Relaxed point defects in Cd4Te2SeS (I-42m)

Each is one defect in a periodic cell, named by the atoms that it adds and removes. Nearby atoms may have rearranged, and its site needn't be the most stable one. Unless it was free, the lattice is the bulk crystal's, which may come from another functional.

One S vacancy (Cd24S5Se6Te12, charge +2), relaxed in r2SCAN:
47
Lattice="3.1483 -9.445 -6.2472 3.1483 9.445 -6.2472 9.445 -3.1483 6.2472" pbc="T T T"
Te 6.366 -3.185 -9.38
Te 9.472 -0.056 -9.372
Te 6.247 3.16 -9.368
Cd 4.216 -2.077 -8.116
Cd 8.391 2.077 -8.079
Cd 11.126 -1.533 -7.662
Cd 4.835 4.887 -7.674
Cd 7.805 -4.848 -7.623
Se 9.519 -3.244 -6.335
S 6.287 -6.364 -6.249
S 12.606 -0.069 -6.211
Cd 4.753 -4.836 -4.894
Cd 11.089 -4.831 -4.863
Cd 4.721 7.882 -4.869
Cd 7.85 -7.853 -4.826
Cd 14.174 -1.601 -4.847
Cd 11.162 1.506 -4.841
Cd 7.809 4.881 -4.847
Cd 8.352 -2.06 -4.377
Cd 4.256 2.059 -4.392
Te 9.439 -6.291 -3.121
Te 6.217 -3.197 -3.122
Te 12.527 -3.1 -3.149
Te 3.129 -0.066 -3.123
Te 9.482 0.069 -3.123
Te 6.375 3.197 -3.122
Cd 10.937 4.647 -1.454
Cd 10.885 -8.013 -1.444
Cd 7.963 -4.623 -1.408
Cd 4.739 -1.562 -1.38
Cd 10.963 -1.575 -1.382
Cd 1.591 1.582 -1.428
Cd 7.886 1.586 -1.389
Se 12.562 0.13 -0.096
S 3.16 -3.062 0
S 9.454 -3.09 -0.01
Se 6.331 -0.001 0.029
S 9.436 3.132 -0.037
Se 12.562 6.268 -0.049
Se 12.45 -6.413 0.059
Se 6.415 -6.182 0.119
Cd 10.9 -4.647 1.389
Cd 10.951 1.668 1.387
Cd 7.953 -1.604 1.454
Te 9.451 -6.28 3.119
Te 6.321 -3.133 3.115
Te 9.48 0.03 3.123

One S vacancy (Cd24S5Se6Te12, charge -2), relaxed in r2SCAN:
47
Lattice="3.1483 -9.445 -6.2472 3.1483 9.445 -6.2472 9.445 -3.1483 6.2472" pbc="T T T"
Se 6.294 0.007 -12.451
Te 6.146 -2.933 -9.19
Te 6.483 2.945 -9.148
Cd 7.785 -4.796 -7.854
Cd 11.062 -1.558 -7.699
Cd 4.841 4.665 -7.644
Cd 4.645 -1.141 -7.164
Cd 7.912 1.107 -7.157
Se 9.384 -3.184 -6.364
S 6.294 -6.263 -6.257
S 12.565 -0.028 -6.204
Se 3.181 3.188 -6.132
Cd 7.866 -1.019 -5.356
Cd 4.767 0.963 -5.343
Cd 7.832 -7.823 -4.886
Cd 11.018 -4.717 -4.907
Cd 11.018 1.567 -4.81
Cd 7.802 4.661 -4.814
Cd 4.771 7.778 -4.76
Cd 4.787 -4.792 -4.673
Cd 14.157 -1.479 -4.72
Te 6.431 -2.91 -3.36
Te 6.117 2.94 -3.359
Te 6.33 -9.409 -3.156
Te 12.567 -3.176 -3.154
Te 9.442 -6.279 -3.149
Te 3.14 0.029 -3.083
Te 9.441 -0.027 -3.105
Te 12.636 3.098 -3.066
Cd 7.917 -4.518 -1.538
Cd 4.703 -1.671 -1.48
Cd 7.872 1.679 -1.525
Cd 10.915 -7.933 -1.386
Cd 11.07 -1.539 -1.4
Cd 1.611 1.629 -1.383
Cd 10.999 4.674 -1.396
Se 6.383 -6.205 -0.074
S 3.174 -3.159 0.014
S 9.511 -3.135 -0.018
Se 6.321 -0.005 -0.041
S 9.416 3.153 -0.031
Se 12.548 -6.408 0.074
Cd 7.953 -1.622 1.381
Cd 10.99 -4.7 1.461
Cd 11.004 1.729 1.482
Te 6.319 -3.188 3.089
Te 9.436 0.024 3.126

One Se vacancy (Cd24S6Se5Te12, charge +2), relaxed in r2SCAN:
47
Lattice="3.1483 -9.445 -6.2472 3.1483 9.445 -6.2472 9.445 -3.1483 6.2472" pbc="T T T"
Te 6.216 -3.177 -9.39
Cd 7.89 -4.676 -7.663
Cd 4.806 -1.481 -7.637
Cd 11.041 -1.473 -7.636
Cd 7.776 1.492 -7.64
Cd 4.76 4.691 -7.615
S 6.399 -6.181 -6.191
Se 3.151 -3.076 -6.248
Se 9.458 -3.08 -6.241
S 6.305 -0.001 -6.218
Cd 7.886 -7.821 -4.853
Cd 11.005 -4.758 -4.871
Cd 4.759 -4.677 -4.865
Cd 7.834 -1.506 -4.789
Cd 4.773 1.499 -4.809
Cd 11.013 1.61 -4.842
Cd 7.889 4.687 -4.839
Cd 13.64 -1.033 -4.416
Cd 5.245 7.338 -4.406
Te 6.302 -9.381 -3.14
Te 3.211 -6.267 -3.138
Te 9.454 -6.287 -3.134
Te 12.587 -3.203 -3.149
Te 6.296 -3.13 -3.129
Te 3.15 -0.058 -3.103
Te 9.473 0.019 -3.119
Te 6.285 3.153 -3.118
Te 9.411 6.339 -3.113
Cd 2.128 2.119 -1.825
Cd 10.464 4.166 -1.832
Cd 7.901 -4.683 -1.464
Cd 11.009 -7.819 -1.406
Cd 10.956 -1.661 -1.439
Cd 4.714 -1.644 -1.393
Cd 7.8 1.5 -1.431
S 9.391 -9.318 -0.054
Se 6.288 -6.307 -0.064
S 3.221 -3.255 -0.036
S 9.424 -3.17 -0.038
Se 12.581 -0.065 -0.001
S 9.309 3.026 0.03
Se 6.282 -0.076 0.057
Cd 10.932 -4.633 1.387
Cd 7.964 -1.685 1.408
Cd 10.948 1.548 1.357
Te 9.502 -6.31 3.139
Te 9.396 0.002 3.14

One Te vacancy (Cd24S6Se6Te11, charge +2), relaxed in r2SCAN:
47
Lattice="3.1483 -9.445 -6.2472 3.1483 9.445 -6.2472 9.445 -3.1483 6.2472" pbc="T T T"
Te 6.305 -3.184 -9.371
Cd 10.954 -1.505 -7.766
Cd 7.901 -4.765 -7.686
Cd 4.801 -1.513 -7.732
Cd 4.501 5.03 -7.277
Cd 8.1 1.268 -7.233
S 6.326 -6.312 -6.299
Se 9.445 -3.123 -6.237
S 6.273 -0.058 -6.179
Se 3.137 3.102 -6.208
S 6.309 6.342 -6.169
Cd 13.855 -1.808 -5.273
Cd 5.023 -4.49 -5.211
Cd 7.9 -7.771 -4.845
Cd 11.132 -4.711 -4.846
Cd 4.789 1.524 -4.774
Cd 11.064 1.458 -4.767
Cd 7.827 4.785 -4.766
Cd 4.728 7.866 -4.761
Cd 7.784 -1.64 -4.73
Te 6.218 -9.287 -3.162
Te 9.504 -6.247 -3.163
Te 6.188 -3.256 -3.051
Te 12.663 -3.044 -3.126
Te 3.146 -0.008 -3.131
Te 9.39 -0.019 -3.107
Te 6.331 3.131 -3.115
Cd 10.965 -7.935 -1.487
Cd 1.63 1.653 -1.488
Cd 10.987 4.602 -1.513
Cd 7.963 -4.719 -1.434
Cd 4.638 -1.581 -1.401
Cd 10.932 -1.61 -1.43
Cd 7.915 1.621 -1.368
S 9.385 -9.418 -0.086
Se 12.559 -6.269 -0.078
S 9.443 -3.164 -0.021
Se 6.282 -0.011 0.002
S 9.469 3.166 -0.015
Se 6.343 -6.262 0.081
Cd 10.994 -4.634 1.394
Cd 7.907 -1.64 1.384
Cd 10.932 1.627 1.425
Te 9.546 -6.374 3.075
Te 6.307 -3.123 3.144
Te 9.424 -0.016 3.09
Se 9.486 -3.181 6.151

One Te vacancy (Cd24S6Se6Te11, charge -2), relaxed in r2SCAN:
47
Lattice="3.1483 -9.445 -6.2472 3.1483 9.445 -6.2472 9.445 -3.1483 6.2472" pbc="T T T"
Te 6.314 -3.113 -9.371
Te 9.197 0.305 -9.238
Cd 4.714 -1.425 -7.726
Cd 10.948 -1.345 -7.7
Cd 7.306 2.143 -7.65
Cd 5.388 4.156 -7.659
Cd 7.805 -4.776 -7.645
S 6.279 -6.321 -6.272
Se 9.434 -3.1 -6.266
S 6.276 -0.007 -6.248
Se 9.511 3.157 -6.171
S 6.346 6.293 -6.174
Se 3.18 9.417 -6.233
Cd 4.132 -5.316 -4.859
Cd 11.24 -4.568 -4.852
Cd 14.704 -0.913 -4.853
Cd 7.773 -7.827 -4.816
Cd 7.635 -1.658 -4.801
Cd 4.732 1.485 -4.84
Cd 7.914 4.805 -4.775
Cd 4.867 7.893 -4.799
Cd 11.107 1.521 -4.746
Te 9.493 -6.166 -3.257
Te 6.002 -3.448 -3.278
Te 12.864 -2.828 -3.297
Te 3.125 -0.076 -3.142
Te 9.366 -0.096 -3.132
Te 6.3 3.137 -3.123
Te 12.877 2.84 -2.968
Te 9.483 6.32 -2.986
Cd 10.896 -7.825 -1.468
Cd 7.827 -4.675 -1.488
Cd 4.691 -1.731 -1.453
Cd 11.024 -1.692 -1.455
Cd 11.171 4.557 -1.45
Cd 1.631 1.571 -1.424
Cd 7.918 1.598 -1.393
Se 12.566 -6.242 -0.087
S 9.422 -9.373 -0.044
S 9.421 -3.198 -0.031
Se 6.262 -0.045 0.008
Se 12.573 -0.034 -0.012
S 9.482 3.158 -0.016
Cd 10.895 -4.8 1.423
Cd 7.918 -1.658 1.427
Cd 11.011 1.608 1.415
Te 9.429 0.015 3.128

One Te vacancy (Cd24S6Se6Te11, charge -1, atomic moments summing to 0.5 μB), relaxed in r2SCAN:
47
Lattice="3.1483 -9.445 -6.2472 3.1483 9.445 -6.2472 9.445 -3.1483 6.2472" pbc="T T T"
Te 6.321 -3.125 -9.368
Te 9.239 0.239 -9.244
Cd 7.363 2.047 -7.754
Cd 5.301 4.234 -7.802
Cd 4.727 -1.477 -7.694
Cd 11.004 -1.369 -7.66
Cd 7.768 -4.776 -7.593
Se 9.44 -3.102 -6.259
S 6.273 0.047 -6.286
Se 3.199 3.115 -6.308
Se 3.187 -9.414 -6.193
S 6.213 -6.313 -6.207
Se 9.43 3.162 -6.225
S 6.312 6.232 -6.242
Cd 11.219 -4.604 -4.852
Cd 7.776 -7.832 -4.809
Cd 7.678 -1.6 -4.836
Cd 4.736 1.492 -4.81
Cd 11.071 1.536 -4.782
Cd 7.863 4.8 -4.758
Cd 4.859 7.86 -4.817
Cd 4.209 -5.247 -4.721
Cd 14.633 -0.995 -4.723
Te 6.05 -3.387 -3.284
Te 12.84 -2.891 -3.259
Te 9.486 -6.187 -3.237
Te 3.122 -0.081 -3.141
Te 9.378 -0.072 -3.132
Te 6.267 3.15 -3.083
Te 12.815 2.895 -2.995
Te 9.476 6.327 -3.015
Cd 10.927 -7.855 -1.495
Cd 7.83 -4.671 -1.49
Cd 11.017 -1.683 -1.46
Cd 4.694 -1.724 -1.444
Cd 1.634 1.585 -1.441
Cd 7.915 1.609 -1.393
Cd 11.14 4.618 -1.426
S 9.485 -9.373 0.009
Se 12.581 -6.321 -0.032
S 9.428 -3.198 -0.041
Se 6.257 -0.039 0.005
S 9.492 3.163 -0.02
Cd 10.904 -4.789 1.406
Cd 7.924 -1.649 1.412
Cd 11.052 1.617 1.37
Te 9.465 0.019 3.086

One interstitial S atom (Cd24S7Se6Te12, charge -2), relaxed in r2SCAN:
49
Lattice="3.1483 -9.445 -6.2472 3.1483 9.445 -6.2472 9.445 -3.1483 6.2472" pbc="T T T"
Se 6.337 -0.045 -12.394
Te 6.241 -3.217 -9.377
Te 9.405 -0.019 -9.309
Cd 4.67 -1.543 -7.755
Cd 7.838 -4.849 -7.743
Cd 11.103 -1.553 -7.685
Cd 7.758 1.519 -7.651
Cd 4.852 4.736 -7.652
Se 9.43 -3.198 -6.365
S 6.219 -0.056 -6.347
S 6.372 -6.26 -6.183
Se 3.16 -3.097 -6.19
S 12.585 -0.018 -6.242
Se 3.419 3.127 -6.214
S 6.312 6.285 -6.224
Cd 7.778 -1.593 -5.03
Cd 4.815 -4.724 -4.857
Cd 11.049 1.579 -4.919
Cd 7.798 -7.868 -4.788
Cd 11.049 -4.673 -4.823
Cd 14.111 -1.541 -4.821
Cd 4.876 1.494 -4.8
Cd 7.86 4.782 -4.8
Cd 4.776 7.744 -4.762
Te 9.376 -0.019 -3.486
Te 3.193 -6.287 -3.197
Te 9.483 -6.333 -3.152
Te 3.092 0.042 -3.154
Te 6.296 -3.093 -3.144
Te 12.509 -3.039 -3.072
Te 6.416 3.095 -3.08
Te 12.574 3.089 -3.073
Cd 7.897 -4.721 -1.501
Cd 4.575 -1.599 -1.448
Cd 10.856 -1.503 -1.387
Cd 8.036 1.564 -1.362
Cd 10.997 4.772 -1.437
Cd 10.969 -7.868 -1.309
Cd 1.697 1.579 -1.231
Se 6.24 -6.268 -0.071
S 9.411 -3.366 -0.029
Se 6.065 -0.008 -0.026
S 9.473 0.044 0.006
S 9.476 3.423 0.025
Cd 8.039 -1.492 1.381
Cd 10.913 1.533 1.404
Cd 10.909 -4.709 1.459
Te 6.375 -3.062 3.039
Te 9.495 -0.013 3.496

One interstitial S atom (Cd24S7Se6Te12, charge -1, atomic moments summing to 0.7 μB), relaxed in r2SCAN:
49
Lattice="3.1483 -9.445 -6.2472 3.1483 9.445 -6.2472 9.445 -3.1483 6.2472" pbc="T T T"
Te 6.27 -3.188 -9.389
Te 9.408 -0.008 -9.331
Cd 7.839 -4.799 -7.71
Cd 4.723 -1.555 -7.711
Cd 11.087 -1.531 -7.683
Cd 4.862 4.733 -7.653
Cd 7.771 1.503 -7.648
S 6.311 -6.264 -6.256
Se 9.422 -3.141 -6.307
S 6.281 -0.073 -6.285
Se 9.402 3.125 -6.266
Se 3.2 -9.424 -6.203
Se 3.149 -3.153 -6.24
S 12.592 -0.004 -6.242
Se 3.42 3.13 -6.189
S 6.306 6.281 -6.217
Cd 4.801 -4.744 -4.861
Cd 7.798 -1.58 -4.871
Cd 11.09 1.579 -4.854
Cd 7.745 -7.846 -4.831
Cd 11.045 -4.651 -4.809
Cd 14.124 -1.528 -4.813
Cd 4.9 1.483 -4.792
Cd 7.851 4.767 -4.803
Cd 4.774 7.79 -4.803
Te 9.457 -0.021 -3.283
Te 3.201 -6.295 -3.172
Te 9.444 -6.324 -3.195
Te 3.106 0.01 -3.199
Te 6.267 -3.136 -3.111
Te 12.564 -3.072 -3.063
Te 6.388 3.118 -3.066
Te 12.598 3.11 -3.046
Cd 7.882 -4.763 -1.478
Cd 4.554 -1.616 -1.452
Cd 10.931 -7.869 -1.388
Cd 1.676 1.603 -1.385
Cd 11.009 4.794 -1.435
Cd 10.979 -1.594 -1.282
Cd 7.978 1.646 -1.304
Se 6.051 0.006 -0.051
S 9.41 -3.378 -0.029
S 9.465 0.034 0.003
S 9.477 3.431 0.028
Cd 7.911 -1.585 1.275
Cd 10.965 1.616 1.347
Cd 10.926 -4.753 1.432
Te 6.339 -3.08 3.058
Te 9.421 -0.013 3.282

One interstitial Se atom (Cd24S6Se7Te12, charge -2), relaxed in r2SCAN:
49
Lattice="3.1483 -9.445 -6.2472 3.1483 9.445 -6.2472 9.445 -3.1483 6.2472" pbc="T T T"
Se 6.353 -0.048 -12.392
Te 6.271 -3.189 -9.348
Te 9.408 -0.016 -9.301
Cd 7.843 -4.854 -7.726
Cd 4.657 -1.543 -7.74
Cd 11.094 -1.544 -7.668
Cd 7.75 1.515 -7.65
Cd 4.861 4.731 -7.656
Se 9.429 -3.2 -6.361
S 6.212 -0.058 -6.352
S 6.383 -6.256 -6.171
Se 3.157 -3.093 -6.181
S 12.584 -0.015 -6.239
Se 3.436 3.132 -6.217
S 6.314 6.289 -6.234
Cd 7.765 -1.601 -5.041
Cd 4.817 -4.721 -4.86
Cd 11.046 1.583 -4.92
Cd 7.802 -7.876 -4.786
Cd 11.041 -4.677 -4.828
Cd 14.13 -1.529 -4.842
Cd 4.861 1.48 -4.811
Cd 7.861 4.785 -4.825
Cd 4.798 7.75 -4.767
Te 9.362 -0.019 -3.514
Te 3.2 -6.288 -3.203
Te 9.489 -6.341 -3.155
Te 3.075 0.045 -3.16
Te 6.294 -3.092 -3.145
Te 12.535 -3.051 -3.101
Te 6.391 3.114 -3.11
Te 12.572 3.081 -3.069
Cd 7.891 -4.734 -1.515
Cd 4.566 -1.59 -1.459
Cd 10.876 -1.554 -1.44
Cd 8.005 1.621 -1.403
Cd 11.015 4.77 -1.428
Cd 10.967 -7.859 -1.299
Cd 1.713 1.582 -1.215
Se 6.235 -6.272 -0.08
S 9.398 -3.391 -0.036
Se 6.05 -0.01 -0.033
Se 9.475 0.047 0.013
S 9.486 3.444 0.033
Cd 8.002 -1.54 1.429
Cd 10.896 -4.713 1.461
Cd 10.958 1.571 1.466
Te 6.35 -3.083 3.066
Te 9.498 -0.014 3.533

One interstitial Se atom (Cd24S6Se7Te12, charge -1, atomic moments summing to 0.7 μB), relaxed in r2SCAN:
49
Lattice="3.1483 -9.445 -6.2472 3.1483 9.445 -6.2472 9.445 -3.1483 6.2472" pbc="T T T"
Te 6.299 -3.162 -9.364
Te 9.413 -0.001 -9.325
Cd 7.843 -4.799 -7.692
Cd 4.718 -1.556 -7.694
Cd 11.079 -1.518 -7.667
Cd 4.873 4.732 -7.659
Cd 7.764 1.5 -7.647
Se 9.421 -3.138 -6.302
S 6.281 -0.078 -6.285
Se 9.395 3.121 -6.269
Se 3.214 -9.423 -6.202
S 6.317 -6.26 -6.25
Se 3.147 -3.152 -6.236
S 12.592 0.003 -6.24
Se 3.437 3.132 -6.199
S 6.307 6.287 -6.225
Cd 4.805 -4.739 -4.864
Cd 7.795 -1.581 -4.869
Cd 11.086 1.579 -4.853
Cd 7.747 -7.848 -4.833
Cd 11.039 -4.65 -4.813
Cd 14.139 -1.515 -4.834
Cd 4.89 1.472 -4.805
Cd 7.844 4.766 -4.823
Cd 4.792 7.8 -4.806
Te 9.45 -0.018 -3.297
Te 3.209 -6.293 -3.181
Te 9.447 -6.324 -3.2
Te 3.095 0.011 -3.211
Te 6.266 -3.135 -3.11
Te 12.593 -3.085 -3.09
Te 6.361 3.134 -3.089
Te 12.594 3.104 -3.041
Cd 7.873 -4.778 -1.488
Cd 4.545 -1.607 -1.464
Cd 10.931 -7.864 -1.388
Cd 1.688 1.606 -1.382
Cd 11.026 4.793 -1.425
Cd 11.01 -1.645 -1.321
Cd 7.942 1.699 -1.331
Se 6.034 0.001 -0.054
S 9.399 -3.405 -0.036
Se 9.465 0.028 0.018
S 9.485 3.449 0.034
Cd 7.864 -1.641 1.311
Cd 10.914 -4.763 1.432
Cd 11.013 1.658 1.392
Te 6.308 -3.107 3.087
Te 9.422 -0.016 3.308

One interstitial Te atom (Cd24S6Se6Te13, charge -2), loosely relaxed in r2SCAN:
49
Lattice="3.1483 -9.445 -6.2472 3.1483 9.445 -6.2472 9.445 -3.1483 6.2472" pbc="T T T"
Te 6.254 3.177 -9.363
Te 9.396 -0.093 -9.253
Te 6.196 -3.332 -9.242
Cd 4.69 -1.559 -7.672
Cd 11.145 -1.629 -7.658
Cd 7.775 1.531 -7.668
Cd 4.542 4.683 -7.702
Cd 7.923 -4.754 -7.542
S 6.294 -0.065 -6.291
Se 9.414 3.116 -6.266
Se 9.453 -3.086 -6.162
Se 3.196 2.959 -6.198
S 6.089 6.058 -6.207
Se 3.444 -9.473 -5.995
S 6.509 -6.175 -5.954
Cd 11.11 1.472 -4.945
Cd 11.123 -4.779 -4.838
Cd 4.74 -4.715 -4.813
Cd 14.171 -1.609 -4.833
Cd 7.788 -1.514 -4.799
Cd 4.83 1.371 -4.793
Cd 7.83 4.742 -4.807
Cd 7.912 -7.999 -4.69
Cd 4.757 7.574 -4.637
Te 3.009 -0.053 -3.244
Te 9.453 0.074 -3.208
Te 12.504 3.187 -3.171
Te 9.512 -6.338 -3.05
Te 6.234 -3.112 -3.079
Te 12.558 -3.095 -3.062
Te 6.256 3.149 -3.142
Cd 8.471 2.285 -1.692
Cd 11.351 5.364 -1.701
Cd 11.15 -8.049 -1.482
Cd 7.87 -4.751 -1.502
Cd 4.23 -1.872 -1.495
Cd 10.851 -1.569 -1.389
Cd 2.104 1.534 -1.001
Se 5.602 -0.001 -0.42
S 9.586 4.195 -0.423
S 9.295 -3.136 -0.102
S 9.509 -9.511 -0.017
Se 12.544 -6.287 0.019
Te 8.608 1.206 0.801
Cd 7.612 -1.332 0.869
Cd 10.814 -4.646 1.297
Cd 11.085 0.957 1.899
Te 6.325 -2.899 2.786
Te 9.536 -0.612 3.709

One interstitial Te atom (Cd24S6Se6Te13, charge -1, atomic moments summing to 0.6 μB), loosely relaxed in r2SCAN:
49
Lattice="3.1483 -9.445 -6.2472 3.1483 9.445 -6.2472 9.445 -3.1483 6.2472" pbc="T T T"
Se 6.36 -0.111 -12.317
Te 9.443 -0.035 -9.331
Te 6.314 -3.236 -9.23
Cd 4.679 -1.593 -7.664
Cd 11.119 -1.628 -7.702
Cd 7.814 1.518 -7.674
Cd 4.711 4.718 -7.692
Cd 7.931 -4.786 -7.541
S 6.286 -0.069 -6.328
S 12.596 -0.033 -6.265
Se 3.255 2.931 -6.33
Se 3.112 -3.141 -6.175
Se 9.395 -3.04 -6.203
Se 9.409 3.126 -6.234
S 6.205 6.156 -6.207
S 6.428 -6.281 -6.088
Cd 4.806 1.36 -4.867
Cd 11.061 1.492 -4.88
Cd 4.78 -4.769 -4.82
Cd 11.037 -4.709 -4.833
Cd 7.75 -1.522 -4.836
Cd 14.111 -1.55 -4.843
Cd 7.906 4.803 -4.752
Cd 7.93 -7.894 -4.73
Cd 4.796 7.672 -4.707
Te 6.153 3.195 -3.274
Te 3.082 -0.03 -3.152
Te 9.425 -0.015 -3.198
Te 3.144 -6.31 -3.145
Te 6.269 -3.154 -3.097
Te 12.583 -3.149 -3.113
Te 12.541 3.129 -3.127
Te 9.466 -6.272 -3.022
Cd 7.736 1.606 -1.656
Cd 11.083 4.972 -1.578
Cd 4.443 -1.788 -1.462
Cd 11.057 -7.96 -1.413
Cd 7.877 -4.686 -1.383
Cd 10.883 -1.645 -1.446
Cd 1.876 1.422 -1.038
S 8.904 4.08 -0.79
Se 5.953 -0.044 -0.235
S 9.371 -3.097 0.003
Te 8.992 1.641 0.842
Cd 7.995 -1.175 1.179
Cd 10.865 -4.648 1.41
Cd 11.443 0.984 1.877
Te 6.424 -2.877 2.851
Te 9.56 -0.374 3.589

Cd in place of one S atom (Cd25S5Se6Te12, charge +4), relaxed in r2SCAN:
48
Lattice="3.1483 -9.445 -6.2472 3.1483 9.445 -6.2472 9.445 -3.1483 6.2472" pbc="T T T"
Te 6.418 -3.168 -9.408
Te 6.244 3.148 -9.374
Te 9.488 -0.051 -9.343
Cd 4.248 -2.068 -8.23
Cd 8.388 2.072 -8.067
Cd 7.837 -4.843 -7.682
Cd 4.893 4.927 -7.701
Cd 11.123 -1.549 -7.638
Se 9.521 -3.265 -6.36
S 6.364 -6.393 -6.29
S 12.618 -0.066 -6.212
Cd 4.776 -5.019 -4.924
Cd 11.147 -4.802 -4.928
Cd 14.18 -1.613 -4.861
Cd 11.159 1.522 -4.882
Cd 4.765 7.925 -4.861
Cd 7.853 -7.866 -4.778
Cd 7.826 4.961 -4.823
Cd 4.407 -1.872 -4.517
Cd 4.305 2.201 -4.462
Cd 8.449 -2.059 -4.392
Te 9.467 -6.224 -3.16
Te 12.526 -3.084 -3.173
Te 9.473 0.112 -3.166
Te 6.427 3.221 -3.152
Te 6.309 -3.271 -3.085
Te 3.126 0.088 -3.089
Cd 10.732 -8.175 -1.652
Cd 11.004 -1.5 -1.46
Cd 10.943 4.647 -1.511
Cd 7.913 1.619 -1.412
Cd 1.424 1.727 -1.252
Cd 8.147 -4.778 -1.206
Cd 4.795 -1.531 -1.242
Se 12.588 0.185 -0.171
S 9.448 -2.96 -0.064
S 9.466 3.148 -0.076
Se 12.561 6.24 -0.053
Se 12.469 -6.376 0.009
S 3.177 -3.024 -0.011
Se 6.371 0.072 0.044
Se 6.386 -6.158 0.132
Cd 11.029 1.746 1.319
Cd 10.701 -4.479 1.46
Cd 7.955 -1.536 1.469
Te 9.477 -6.29 3.09
Te 6.358 -3.076 3.113
Te 9.569 0.084 3.077

Cd in place of one S atom (Cd25S5Se6Te12, charge -2), relaxed in r2SCAN:
48
Lattice="3.1483 -9.445 -6.2472 3.1483 9.445 -6.2472 9.445 -3.1483 6.2472" pbc="T T T"
Se 6.313 0.014 -12.451
Te 6.282 -3.218 -9.45
Te 9.296 0.11 -9.191
Te 6.452 2.973 -9.135
Cd 4.422 -2.071 -7.673
Cd 11.012 -1.536 -7.73
Cd 4.874 4.805 -7.733
Cd 7.716 -4.811 -7.617
Cd 7.641 1.346 -6.731
Se 9.584 -3.359 -6.359
S 6.219 -6.322 -6.188
S 12.461 -0.134 -6.096
Cd 5.702 -0.524 -5.974
Cd 8.244 -1.297 -5.404
Cd 4.993 1.987 -5.324
Cd 7.718 -7.898 -4.765
Cd 11.067 -4.854 -4.784
Cd 7.849 4.812 -4.767
Cd 4.845 7.874 -4.762
Cd 14.187 -1.504 -4.691
Cd 11.046 1.571 -4.697
Cd 4.74 -4.807 -4.637
Te 6.423 -2.985 -3.287
Te 3.307 0.189 -3.252
Te 9.38 -6.336 -3.093
Te 12.626 -3.269 -3.115
Te 9.43 -0.055 -3.07
Te 6.263 3.214 -3.073
Cd 7.855 -4.569 -1.474
Cd 11.04 -1.661 -1.452
Cd 4.692 -1.601 -1.542
Cd 1.658 1.553 -1.451
Cd 10.725 -8.115 -1.373
Cd 7.865 1.596 -1.44
Cd 10.983 4.691 -1.359
Se 12.453 0.21 -0.155
S 3.204 -3.086 -0.002
S 9.48 -3.144 -0.02
Se 6.255 0.002 0.02
S 9.403 3.139 -0.046
Se 6.379 -6.2 0.077
Se 12.286 -6.632 0.152
Cd 7.965 -1.595 1.365
Cd 10.877 1.629 1.393
Cd 11.059 -4.583 1.455
Te 6.372 -3.097 3.131
Te 9.499 -6.206 3.153
Te 9.411 0.006 3.165

Cd in place of one S atom (Cd25S5Se6Te12, charge -4), relaxed in r2SCAN:
48
Lattice="3.1483 -9.445 -6.2472 3.1483 9.445 -6.2472 9.445 -3.1483 6.2472" pbc="T T T"
Te 6.317 -3.229 -9.526
Cd 5.707 -0.77 -8.196
Cd 10.964 -1.5 -7.764
Cd 4.841 4.683 -7.708
Cd 7.747 -4.77 -7.625
Cd 7.298 1.084 -6.907
Se 9.52 -3.246 -6.329
S 6.216 -6.236 -6.171
S 12.463 -0.01 -6.223
Se 9.378 2.994 -6.222
Se 15.671 -3.164 -6.115
Cd 5.199 -1.091 -5.466
Cd 7.967 -1.254 -5.326
Cd 5.029 1.681 -5.302
Cd 7.799 -7.83 -4.836
Cd 11.036 -4.814 -4.846
Cd 7.834 4.643 -4.8
Cd 4.924 7.76 -4.845
Cd 4.657 -4.625 -4.736
Cd 14.029 -1.413 -4.744
Cd 10.955 1.488 -4.703
Te 12.595 -3.239 -3.171
Te 6.213 -9.331 -3.134
Te 3.269 -6.375 -3.094
Te 9.407 -6.294 -3.087
Te 6.474 -3.151 -3.092
Te 6.214 3.124 -3.054
Te 12.6 3.142 -3.085
Te 9.423 -0.161 -3.029
Te 3.144 0.161 -3.036
Cd 4.73 -1.62 -1.527
Cd 7.917 1.584 -1.466
Cd 11.088 -1.688 -1.375
Cd 10.992 4.708 -1.374
Cd 10.888 -7.878 -1.266
Cd 1.546 1.599 -1.279
Cd 7.832 -4.746 -1.244
Se 12.572 -6.213 -0.055
S 3.256 -3.197 -0.055
S 9.404 3.148 -0.058
Se 6.315 -0.008 0.012
Se 12.5 0.124 -0.024
S 9.498 -3.18 0.056
Cd 7.973 -1.617 1.407
Cd 10.849 1.619 1.391
Cd 11.056 -4.666 1.513
Te 6.31 -3.155 3.102
Te 9.382 0.032 3.214

Cd in place of one S atom (Cd25S5Se6Te12, charge +3, atomic moments summing to 0.5 μB), relaxed in r2SCAN:
48
Lattice="3.1483 -9.445 -6.2472 3.1483 9.445 -6.2472 9.445 -3.1483 6.2472" pbc="T T T"
Te 6.366 -3.176 -9.384
Te 9.482 -0.048 -9.355
Te 6.222 3.119 -9.337
Cd 8.39 2.07 -8.057
Cd 4.426 -1.881 -7.981
Cd 7.819 -4.84 -7.664
Cd 4.853 4.908 -7.679
Cd 11.115 -1.537 -7.642
S 6.32 -6.357 -6.254
Se 9.526 -3.268 -6.34
S 12.615 -0.059 -6.214
Cd 4.963 -1.343 -5.067
Cd 4.703 -4.948 -4.884
Cd 11.121 -4.828 -4.859
Cd 14.168 -1.616 -4.866
Cd 11.145 1.512 -4.87
Cd 7.848 -7.858 -4.808
Cd 7.812 4.906 -4.821
Cd 4.727 7.901 -4.833
Cd 4.295 2.082 -4.474
Cd 8.342 -2.028 -4.445
Te 12.552 -3.111 -3.151
Te 9.456 0.082 -3.16
Te 9.443 -6.267 -3.133
Te 6.205 -3.225 -3.122
Te 3.127 -0.049 -3.132
Te 12.579 3.144 -3.125
Te 6.381 3.187 -3.142
Cd 10.849 -8.053 -1.512
Cd 10.932 4.663 -1.468
Cd 10.988 -1.541 -1.447
Cd 7.9 1.604 -1.404
Cd 1.537 1.668 -1.353
Cd 8.064 -4.657 -1.336
Cd 4.736 -1.562 -1.288
Se 12.552 0.157 -0.126
S 9.44 3.144 -0.053
S 3.151 -3.054 0.022
S 9.478 -3.029 -0.025
Se 6.345 0.028 0.03
Se 12.468 -6.393 0.056
Se 6.413 -6.139 0.11
Cd 10.804 -4.652 1.398
Cd 10.967 1.711 1.369
Cd 7.951 -1.582 1.458
Te 6.326 -3.104 3.121
Te 9.514 0.049 3.102
Se 9.437 -3.183 6.187
